Relaxed crystal structures

FeReF7 (Cm), relaxed in r2SCAN+U:
{"group": "Cm", "cell": {"a": 11.72, "b": 5.723, "c": 4.843, "beta": 127.89}, "sites": [["Fe", "2a", 0.871, 0, 0.0356], ["Re", "2a", 0.1533, 0, 0.079], ["F", "4b", 0.0171, 0.2139, 0.053], ["F", "4b", 0.7781, 0.2594, 0.0938], ["F", "2a", 0.0204, 0, 0.5541], ["F", "2a", 0.7502, 0, 0.5702], ["F", "2a", 0.2737, 0, 0.5687]]}

FePtF5 (P-1), relaxed in r2SCAN+U:
{"group": "P-1", "cell": {"a": 4.969, "b": 5.363, "c": 3.877, "alpha": 87.57, "beta": 69.47, "gamma": 89.19}, "sites": [["Fe", "1a", 0, 0, 0], ["Pt", "1e", 0.5, 0.5, 0], ["F", "1b", 0, 0, 0.5], ["F", "2i", 0.2095, 0.3131, 0.8726], ["F", "2i", 0.362, 0.8168, 0.8398]]}

FeTcF7 (Cm), relaxed in r2SCAN+U:
{"group": "Cm", "cell": {"a": 11.585, "b": 5.765, "c": 4.841, "beta": 127.91}, "sites": [["Fe", "2a", 0.871, 0, 0.0356], ["Tc", "2a", 0.1531, 0, 0.0776], ["F", "4b", 0.0184, 0.2135, 0.0574], ["F", "4b", 0.7744, 0.258, 0.0829], ["F", "2a", 0.0188, 0, 0.554], ["F", "2a", 0.752, 0, 0.5709], ["F", "2a", 0.2752, 0, 0.5614]]}

FeMoF6 (I4/m), relaxed in r2SCAN+U:
{"group": "I4/m", "cell": {"a": 5.489, "c": 7.963}, "sites": [["Fe", "2a", 0, 0, 0], ["Mo", "2b", 0, 0, 0.5], ["F", "4e", 0, 0, 0.2428], ["F", "8h", 0.1835, 0.3015, 0]]}
